Relaxed crystal structures

GeB2O4 (Ama2), relaxed in r2SCAN:
{"group": "Ama2", "cell": {"a": 7.335, "b": 7.99, "c": 4.328}, "sites": [["B", "8c", 0.0552, 0.1687, 0], ["Ge", "4b", 0.25, 0.0433, 0.4823], ["O", "4a", 0, 0, 0.0842], ["O", "4b", 0.25, 0.1827, 0.1229], ["O", "8c", 0.0546, 0.2049, 0.6689]]}

GeB2O4 (Pna21), relaxed in r2SCAN:
{"group": "Pna2_1", "cell": {"a": 8.777, "b": 7.032, "c": 4.321}, "sites": [["Ge", "4a", 0.1052, 0.6255, 0.25], ["B", "4a", 0.3689, 0.3671, 0.251], ["B", "4a", 0.1626, 0.069, 0.2494], ["O", "4a", 0.0249, 0.1657, 0.1875], ["O", "4a", 0.293, 0.1857, 0.1334], ["O", "4a", 0.1937, 0.0323, 0.5845], ["O", "4a", 0.1717, 0.8815, 0.081]]}

PbAl2O4 (P1), relaxed in r2SCAN:
{"group": "P1", "cell": {"a": 5.258, "b": 5.279, "c": 5.218, "alpha": 58, "beta": 63.52, "gamma": 89.08}, "sites": [["Pb", "1a", 0.61, 0.59, 0.9], ["Al", "1a", 0.0734, 0.039, 0.97], ["Al", "1a", 0.8258, 0.2946, 0.4659], ["O", "1a", 0.9483, 0.0424, 0.3437], ["O", "1a", 0.8775, 0.6713, 0.1153], ["O", "1a", 0.4523, 0.0815, 0.7711], ["O", "1a", -0.0162, 0.3354, 0.6778]]}

GeB2O4 (R-3), relaxed in r2SCAN:
{"group": "R-3", "cell": {"a": 4.422, "c": 26.606}, "sites": [["Ge", "6c", 0, 0, 0.1128], ["B", "6c", 0, 0, 0.3843], ["B", "6c", 0, 0, 0.2823], ["O", "6c", 0, 0, 0.3333], ["O", "18f", 0.3746, -0.0001, 0.0732]]}

PbB2O4 (Ama2), relaxed in r2SCAN:
{"group": "Ama2", "cell": {"a": 7.675, "b": 8.115, "c": 4.465}, "sites": [["B", "8c", 0.0568, 0.1689, 0], ["Pb", "4b", 0.25, -0.0015, 0.4945], ["O", "4a", 0, 0, 0.0894], ["O", "4b", 0.25, 0.1745, 0.0718], ["O", "8c", 0.0317, 0.2041, 0.6813]]}

Al2GeO4 (Ama2), relaxed in r2SCAN:
{"group": "Ama2", "cell": {"a": 8.102, "b": 9.571, "c": 4.964}, "sites": [["Al", "8c", 0.0522, 0.1677, 0], ["Ge", "4b", 0.25, 0.0825, 0.4912], ["O", "4a", 0, 0, 0.0708], ["O", "4b", 0.25, 0.1882, 0.1621], ["O", "8c", 0.0762, 0.2041, 0.6511]]}

PbAl2O4 (Pna21), relaxed in r2SCAN:
{"group": "Pna2_1", "cell": {"a": 10.663, "b": 7.736, "c": 5.16}, "sites": [["Pb", "4a", 0.1157, 0.5748, 0.25], ["Al", "4a", 0.3853, 0.3369, 0.2606], ["Al", "4a", 0.1685, 0.0511, 0.2605], ["O", "4a", 0.043, 0.1864, 0.1993], ["O", "4a", 0.3124, 0.1421, 0.1547], ["O", "4a", 0.1904, 0.0068, 0.5956], ["O", "4a", 0.153, 0.8525, 0.0924]]}

SnB2O4 (Ama2), relaxed in r2SCAN:
{"group": "Ama2", "cell": {"a": 7.526, "b": 8.164, "c": 4.412}, "sites": [["B", "8c", 0.0564, 0.17, 0], ["Sn", "4b", 0.25, 0.0164, 0.4833], ["O", "4a", 0, 0, 0.0851], ["O", "4b", 0.25, 0.1759, 0.0984], ["O", "8c", 0.0445, 0.2077, 0.6772]]}
